Relaxed surfaces of GeAg2Mg29O32 (Cmmm)

Miller indices refer to the conventional cell with roughly a = 12.1 Å, b = 12.0 Å, c = 8.5 Å. A slab's termination, or an adsorbate's site, needn't be the most stable one. Unless it was free, the lattice is the bulk crystal's, which may come from another functional.

A (001) slab with O added as an adsorbate (Ag2GeMg29O33, net moment 2 μB), relaxed in r2SCAN with the first 16 atoms held:
65
Lattice="8.5059 0 0 -0.0719 8.5056 0 0 0 20.9103" pbc="T T F"
O 0 0 5.707
O 4.254 0 5.722
O 2.107 2.125 5.697
O 6.359 2.129 5.719
O -0.036 4.253 5.723
O 4.217 4.253 5.719
O 2.075 6.376 5.718
O 6.328 6.38 5.698
Mg 2.121 0.002 5.755
Mg -0.019 2.122 5.755
Mg 4.23 2.126 5.755
Mg 2.089 4.245 5.756
Mg 6.344 4.26 5.757
Mg 4.201 6.379 5.755
Mg 8.45 6.384 5.755
Mg 6.31 8.502 5.756
O 2.112 0.01 7.826
Mg 8.505 -0.001 7.788
O -0.01 2.11 7.83
Mg 2.113 2.134 7.835
O 4.225 2.123 7.829
Mg 6.353 2.132 7.8
O 2.088 4.243 7.827
Mg -0.035 4.253 7.821
Mg 4.214 4.256 7.83
O 6.344 4.262 7.829
Mg 2.083 6.37 7.802
O 4.208 6.383 7.826
Mg 6.316 6.376 7.835
O 8.441 6.395 7.826
Mg 4.181 8.504 7.822
O 6.322 8.498 7.832
O 6.359 2.122 9.805
O 2.076 6.38 9.807
Mg 6.369 0.03 9.919
O 2.109 2.13 9.91
Mg 4.26 2.129 9.94
Mg 8.457 2.139 9.91
Mg 6.338 4.225 9.933
O 8.468 4.252 9.946
Mg -0.004 6.37 9.9
O 6.312 6.386 9.908
Mg 2.06 8.457 9.897
O 4.254 0.001 9.963
Mg 2.093 4.302 9.953
O 4.217 4.253 9.968
Mg 4.15 6.379 9.956
O -0.065 8.5 10.042
O 8.338 6.506 11.93
O 1.997 0.118 11.952
O 0.02 1.949 11.981
Mg 2.093 2.142 11.987
Mg 4.169 4.302 12.023
Mg 0.003 4.353 11.981
Mg 6.318 6.38 11.974
Mg 4.049 8.462 11.999
O 6.542 8.46 12.047
O 4.164 2.067 12.082
O 2.05 4.122 12.07
O 6.393 4.323 12.071
O 4.332 6.43 12.079
Ge -0.024 8.448 12.064
Ag 6.361 2.133 12.34
Ag 2.073 6.349 12.893
O 0.353 8.365 13.848
